Relaxed surfaces of Ta3Mn7FeAl (P3m1)

Miller indices refer to the conventional cell with roughly a = 4.9 Å, c = 7.9 Å. A slab's termination, or an adsorbate's site, needn't be the most stable one. Unless it was free, the lattice is the bulk crystal's, which may come from another functional.

A (0001) slab (2 Al, 2 Fe, 14 Mn and 6 Ta atoms, net moment 18 μB), relaxed in r2SCAN with the first 8 atoms held:
24
Lattice="4.8675 0 0 2.4334 4.3046 0 0 0 29.4139" pbc="T T F"
Fe 4.874 2.905 11.945
Ta 2.46 1.456 12.497
Mn 4.852 1.444 13.9
Mn 3.576 3.624 13.943
Mn 6.092 3.632 13.927
Mn 2.409 1.433 15.471
Al 4.827 2.856 15.975
Ta 4.851 0.057 16.526
Mn 2.371 1.459 7.725
Al 4.839 2.874 7.744
Ta 4.794 0.046 8.605
Mn 1.231 2.137 10.003
Mn 3.617 2.153 9.982
Mn 4.863 4.299 9.982
Ta 0.032 0.017 11.46
Mn 2.426 0.019 18.016
Mn 1.236 2.138 18.021
Mn 3.581 2.162 18.02
Ta 4.876 0.038 19.447
Fe 4.86 2.934 19.924
Ta 2.456 1.48 20.452
Mn 4.873 1.494 21.921
Mn 3.602 3.647 21.944
Mn 6.067 3.652 21.939

A (01-11) slab (3 Al, 3 Fe, 21 Mn and 9 Ta atoms, net moment 30.2 μB), relaxed in r2SCAN with the first 14 atoms held:
36
Lattice="4.9448 0 0 2.4004 9.0658 0 0 0 25.5878" pbc="T T F"
Mn 1.2 2.332 10.64
Mn 4.823 8.808 11.199
Ta 2.424 4.615 11.857
Mn 2.36 7.428 11.856
Al 4.851 0.843 12.206
Mn 4.853 3.348 12.541
Ta 4.868 6.192 12.614
Ta 2.427 1.982 13.187
Mn 3.605 8.432 13.798
Mn 6.035 8.407 13.808
Fe 2.373 6.352 14.1
Mn 6.025 4.278 14.341
Mn 3.596 4.307 14.389
Mn 4.818 1.717 14.948
Mn 2.363 6.799 7.717
Mn 4.883 5.304 7.818
Ta 4.91 2.635 8.34
Al 4.86 8.01 8.297
Mn 2.451 1.447 8.645
Ta 2.473 4.207 8.925
Ta 0.038 0.042 9.529
Mn 3.702 6.464 10.014
Mn 6.14 6.463 10.003
Fe 4.921 4.367 10.313
Mn 3.615 2.293 10.647
Ta 4.81 6.57 15.564
Mn 2.353 0.344 15.683
Al 2.279 2.813 15.947
Mn 2.285 5.294 16.297
Ta 2.296 8.155 16.376
Ta 4.764 3.966 16.795
Mn 0.962 1.312 17.668
Mn 3.54 1.47 17.722
Fe 4.907 8.214 17.74
Mn 3.556 6.21 18.094
Mn 5.98 6.069 18.185

A (01-12) slab (4 Al, 4 Fe, 28 Mn and 12 Ta atoms, net moment 36.9 μB), relaxed in r2SCAN with the first 20 atoms held:
48
Lattice="4.9448 0 0 -0.149 11.6601 0 0 0 27.0462" pbc="T T F"
Ta 2.424 5.139 11.27
Ta -0.077 6.877 11.48
Mn 1.09 9.357 11.898
Mn 3.605 9.378 11.881
Mn 2.423 0.314 12.213
Mn 4.853 4.159 12.325
Al 4.851 1.68 12.813
Fe 2.373 7.505 12.835
Mn 4.755 10.878 13.279
Ta 2.427 3.074 13.376
Mn 1.08 5.619 13.73
Mn 3.596 5.662 13.767
Ta 4.819 8.215 14.185
Ta 2.319 9.952 14.395
Mn 1.205 0.793 14.795
Mn 3.635 0.773 14.813
Mn 4.818 3.389 15.128
Mn 2.303 7.235 15.24
Al 2.302 4.756 15.728
Fe 4.768 10.581 15.75
Mn 0.074 4.396 7.302
Ta 0.045 2.033 8.647
Ta 2.52 3.701 8.765
Mn 3.683 6.296 8.814
Mn 1.183 6.228 8.876
Mn 2.478 1.036 9.297
Mn 4.812 8.864 9.508
Al 2.308 10.234 9.768
Fe 4.874 4.374 9.904
Mn 2.317 7.743 10.363
Ta 0.053 0.042 10.588
Mn 1.19 2.528 10.882
Mn 3.561 2.522 10.938
Ta 4.816 6.141 16.199
Mn 2.35 2.334 16.294
Mn 3.496 8.659 16.628
Mn 1.018 8.695 16.66
Ta 2.262 11.242 17.058
Ta 4.837 1.357 17.319
Mn 0.935 3.956 17.809
Mn 2.262 6.541 17.775
Mn 3.498 4.1 17.952
Mn 4.692 10.156 18.188
Fe 2.547 1.829 18.604
Al 4.691 7.528 18.675
Ta 2.189 9.068 18.873
Mn 1.108 0.09 19.552
Mn 3.389 11.507 19.691

A (01-13) slab (5 Al, 5 Fe, 35 Mn and 15 Ta atoms, net moment 47.9 μB), relaxed in r2SCAN with the first 24 atoms held:
60
Lattice="4.9448 0 0 2.2463 15.0211 0 0 0 25.559" pbc="T T F"
Mn 2.274 12.081 10.717
Mn 3.605 9.47 10.894
Mn 6.035 9.453 10.915
Ta 4.868 6.938 10.986
Al 4.702 13.538 11.04
Ta 2.424 5.193 11.118
Mn 1.2 2.608 11.203
Mn 3.63 2.558 11.175
Ta 2.278 15.015 11.321
Mn 4.755 11.213 11.975
Fe 2.373 7.818 12.194
Mn 4.853 4.437 12.343
Mn 2.423 0.643 12.979
Ta 2.319 10.521 13.249
Mn 3.486 13.036 13.178
Mn 6 13.053 13.157
Al 4.851 2.1 13.303
Mn 1.08 6.141 13.438
Ta 4.819 8.776 13.38
Mn 3.596 6.19 13.465
Ta 2.427 3.576 13.584
Mn 7.15 14.796 14.238
Fe 4.768 11.401 14.456
Mn 2.303 8.02 14.605
Mn 5.007 3.614 7.287
Mn 2.275 12.274 7.559
Fe 2.456 1.053 7.652
Mn 1.196 5.836 8.502
Mn 3.706 5.847 8.483
Mn 4.813 8.544 8.661
Al 2.33 9.979 8.679
Ta 4.947 1.515 8.944
Ta 2.514 3.304 8.901
Mn 3.463 13.99 8.885
Mn 5.935 14.024 8.854
Ta 4.841 11.48 9.209
Mn 2.32 7.574 9.73
Fe 4.908 4.171 9.842
Mn 2.446 0.832 10.083
Mn 4.852 4.183 15.209
Mn 1.23 1.644 15.37
Mn 3.61 1.673 15.422
Ta 4.7 14.117 15.451
Al 2.321 5.602 15.574
Ta 2.275 12.367 15.635
Mn 3.49 9.709 15.689
Mn 5.963 9.761 15.715
Ta 4.806 7.118 15.762
Fe 4.91 0.091 16.828
Mn 2.361 3.388 16.849
Mn 4.681 11.528 16.949
Mn 2.242 7.857 17.205
Ta 4.853 2.643 17.57
Ta 2.414 0.804 17.694
Mn 5.743 5.36 17.671
Ta 2.208 10.59 17.796
Al 4.704 9.019 17.895
Mn 3.355 5.45 18
Mn 5.893 13.344 18.012
Mn 3.409 13.369 18.081
